Relaxed crystal structures

K2HgS2 (Pbcm), relaxed in r2SCAN:
{"group": "Pbcm", "cell": {"a": 10.797, "b": 8.059, "c": 7.108}, "sites": [["K", "4c", 0.1042, 0.25, 0], ["K", "4d", 0.3875, 0.0491, 0.25], ["Hg", "4d", 0.2151, 0.6635, 0.25], ["S", "4d", 0.1083, 0.9143, 0.25], ["S", "4d", 0.3352, 0.4239, 0.25]]}

K2S (Fm-3m), relaxed in r2SCAN:
{"group": "Fm-3m", "cell": {"a": 7.406}, "sites": [["K", "8c", 0.25, 0.25, 0.25], ["S", "4a", 0, 0, 0]]}

K3SbS4 (I-43m), relaxed in r2SCAN:
{"group": "I-43m", "cell": {"a": 7.747}, "sites": [["K", "6b", 0, 0.5, 0.5], ["Sb", "2a", 0, 0, 0], ["S", "8c", 0.1757, 0.1757, 0.1757]]}

K3NaS2 (Ibam), relaxed in r2SCAN:
{"group": "Ibam", "cell": {"a": 7.2, "b": 14.366, "c": 7.18}, "sites": [["Na", "4a", 0, 0, 0.25], ["K", "4b", 0.5, 0, 0.25], ["K", "8g", 0, 0.2522, 0.25], ["S", "8j", 0.2286, 0.1169, 0]]}

K8Na2S5 (I4/m), relaxed in r2SCAN:
{"group": "I4/m", "cell": {"a": 11.451, "c": 7.223}, "sites": [["Na", "4d", 0, 0.5, 0.25], ["K", "16i", 0.2976, 0.6026, 0.2515], ["S", "8h", 0.0906, 0.685, 0], ["S", "2b", 0, 0, 0.5]]}

K3TlS2 (Pn-3m), relaxed in r2SCAN:
{"group": "Pn-3m", "origin": 1, "cell": {"a": 7.364}, "sites": [["Tl", "2a", 0, 0, 0], ["K", "6d", 0, 0.5, 0.5], ["S", "4b", 0.25, 0.25, 0.25]]}

RbK3S2 (Pn-3m), relaxed in r2SCAN:
{"group": "Pn-3m", "origin": 1, "cell": {"a": 7.51}, "sites": [["Rb", "2a", 0, 0, 0], ["K", "6d", 0, 0.5, 0.5], ["S", "4b", 0.25, 0.25, 0.25]]}

K3AgS2 (Ibam), relaxed in r2SCAN:
{"group": "Ibam", "cell": {"a": 7.021, "b": 13.443, "c": 8.051}, "sites": [["Ag", "4c", 0, 0, 0], ["K", "4b", 0.5, 0, 0.25], ["K", "8g", 0, 0.2341, 0.25], ["S", "8j", 0.2493, 0.122, 0]]}

RbK5S3 (Imm2), relaxed in r2SCAN:
{"group": "Imm2", "cell": {"a": 5.28, "b": 15.86, "c": 7.469}, "sites": [["Rb", "2b", 0, 0.5, 0.25], ["K", "2b", 0, 0.5, 0.7524], ["K", "4d", 0, 0.1673, 0.2473], ["K", "4d", 0, 0.1667, 0.7465], ["S", "2a", 0, 0, 0.0086], ["S", "4d", 0, 0.3302, 0.9938]]}
